Relaxed structures from a DFT study of these cases:
- Sn in place of one Al atom in the top plane of the Al-terminated γ-TiAl(110) surface; indices of the four-atom cell
- Sn in place of one Al atom 2.7 Å below the Al-terminated γ-TiAl(110) surface; indices of the four-atom cell
- Sn in place of one Al atom 5.5 Å below the Al-terminated γ-TiAl(110) surface; indices of the four-atom cell

They can include metastable forms, forms that only their symmetry keeps from distorting, and reference structures, such as a clean host or a free molecule. Many lattices were held, and may come from another functional. Learned potentials proposed many of the starting structures, and made any amorphous part.

A slab (29 Al, 1 Sn and 24 Ti atoms), relaxed in rev-vdW-DF2 with the first 18 atoms held:
54
Lattice="8.5959 0 0 -2.7507 7.9604 0 0 0 24.7" pbc="T T F"
Al 4.298 0 5.5
Al -0.459 1.327 5.5
Al 3.381 2.654 5.5
Al -1.375 3.98 5.5
Al 2.464 5.307 5.5
Al -2.292 6.634 5.5
Ti 1.92 0.663 6.904
Ti 5.759 1.99 6.904
Ti 1.003 3.317 6.904
Ti 4.842 4.644 6.904
Ti 0.086 5.97 6.904
Ti 3.925 7.297 6.904
Al 4.298 0 8.307
Al -0.459 1.327 8.307
Al 3.381 2.654 8.307
Al -1.375 3.98 8.307
Al 2.464 5.307 8.307
Al -2.292 6.634 8.307
Ti 1.92 0.664 9.727
Ti 5.759 1.99 9.727
Ti 1.003 3.317 9.728
Ti 4.841 4.643 9.728
Ti 0.087 5.971 9.729
Ti 3.925 7.297 9.728
Al 4.298 0.001 11.117
Al -0.459 1.327 11.117
Al 3.38 2.653 11.116
Al -1.374 3.982 11.118
Al 2.464 5.307 11.113
Al 6.302 6.633 11.118
Ti 1.923 0.664 12.5
Ti 5.756 1.991 12.5
Ti 1.008 3.32 12.515
Ti 4.831 4.64 12.511
Ti 0.097 5.975 12.511
Ti 3.92 7.295 12.515
Al -0.459 1.327 13.919
Al 3.379 2.656 13.926
Al 7.219 3.981 13.919
Al 2.464 5.308 13.928
Al -2.291 6.635 13.919
Al 1.548 7.959 13.926
Ti 1.916 0.665 15.336
Ti 5.762 1.989 15.336
Ti 4.873 4.654 15.342
Ti 0.054 5.961 15.343
Ti 0.968 3.301 15.352
Ti 3.959 7.314 15.352
Al 4.283 0.04 16.653
Al -0.459 1.327 16.661
Al 3.396 2.614 16.652
Al 7.193 3.968 16.651
Al -2.267 6.646 16.651
Sn 2.463 5.307 16.835

A slab (29 Al, 1 Sn and 24 Ti atoms), relaxed in rev-vdW-DF2 with the first 18 atoms held:
54
Lattice="8.5959 0 0 -2.7507 7.9604 0 0 0 24.7" pbc="T T F"
Al 4.298 0 5.5
Al -0.459 1.327 5.5
Al 3.381 2.654 5.5
Al -1.375 3.98 5.5
Al 2.464 5.307 5.5
Al -2.292 6.634 5.5
Ti 1.92 0.663 6.904
Ti 5.759 1.99 6.904
Ti 1.003 3.317 6.904
Ti 4.842 4.644 6.904
Ti 0.086 5.97 6.904
Ti 3.925 7.297 6.904
Al 4.298 0 8.307
Al -0.459 1.327 8.307
Al 3.381 2.654 8.307
Al -1.375 3.98 8.307
Al 2.464 5.307 8.307
Al -2.292 6.634 8.307
Ti 1.915 0.66 9.732
Ti 5.764 1.989 9.73
Ti 0.998 3.319 9.73
Ti 4.847 4.648 9.732
Ti 0.087 5.97 9.733
Ti 3.924 7.297 9.733
Al 4.298 0 11.13
Al -0.456 1.325 11.115
Al 3.381 2.654 11.065
Al 7.217 3.983 11.115
Al 2.463 5.308 11.13
Al -2.293 6.634 11.115
Ti 1.891 0.638 12.506
Ti 5.803 1.99 12.503
Ti 0.958 3.319 12.503
Ti 4.87 4.671 12.506
Ti 0.066 5.965 12.516
Ti 3.944 7.305 12.516
Sn 3.38 2.655 13.947
Al 2.444 5.358 13.94
Al 1.564 7.912 13.94
Al -0.455 1.328 13.95
Al 7.214 3.983 13.95
Al -2.294 6.635 13.951
Ti 1.895 0.638 15.4
Ti 5.801 1.989 15.398
Ti 0.958 3.321 15.397
Ti 4.864 4.672 15.4
Ti 0.078 5.97 15.374
Ti 3.931 7.301 15.374
Al 8.138 1.32 16.706
Al -1.379 3.99 16.707
Al 2.458 5.313 16.678
Al 6.302 6.635 16.704
Al 1.55 7.958 16.677
Al 3.379 2.655 16.763

A slab (29 Al, 1 Sn and 24 Ti atoms), relaxed in rev-vdW-DF2 with the first 18 atoms held:
54
Lattice="8.5959 0 0 -2.7507 7.9604 0 0 0 24.7" pbc="T T F"
Al 4.298 0 5.5
Al -0.459 1.327 5.5
Al 3.381 2.654 5.5
Al -1.375 3.98 5.5
Al 2.464 5.307 5.5
Al -2.292 6.634 5.5
Ti 1.92 0.663 6.904
Ti 5.759 1.99 6.904
Ti 1.003 3.317 6.904
Ti 4.842 4.644 6.904
Ti 0.086 5.97 6.904
Ti 3.925 7.297 6.904
Al 4.298 0 8.307
Al -0.459 1.327 8.307
Al 3.381 2.654 8.307
Al -1.375 3.98 8.307
Al 2.464 5.307 8.307
Al -2.292 6.634 8.307
Ti 1.889 0.635 9.728
Ti 5.809 1.99 9.729
Ti 0.953 3.318 9.729
Ti 4.872 4.673 9.728
Ti 0.068 5.965 9.737
Ti 3.943 7.304 9.737
Al -0.454 1.326 11.138
Al 7.214 3.985 11.139
Al 2.445 5.356 11.135
Al -2.293 6.636 11.137
Al 1.564 7.915 11.136
Sn 3.38 2.656 11.152
Ti 0.065 5.967 12.534
Ti 3.944 7.307 12.533
Ti 1.887 0.638 12.553
Ti 5.809 1.994 12.556
Ti 0.951 3.32 12.556
Ti 4.873 4.676 12.553
Al 4.297 0.006 13.949
Al 2.462 5.312 13.949
Al -0.457 1.328 13.972
Al 3.379 2.659 14.023
Al 7.216 3.988 13.973
Al -2.294 6.639 13.969
Ti 1.915 0.667 15.385
Ti 5.759 1.995 15.389
Ti 0.999 3.325 15.389
Ti 4.844 4.653 15.385
Ti 0.089 5.977 15.38
Ti 3.919 7.303 15.38
Al 4.296 0.006 16.693
Al 8.134 1.331 16.705
Al 3.38 2.66 16.718
Al -1.375 3.991 16.706
Al 2.462 5.313 16.693
Al -2.294 6.641 16.703
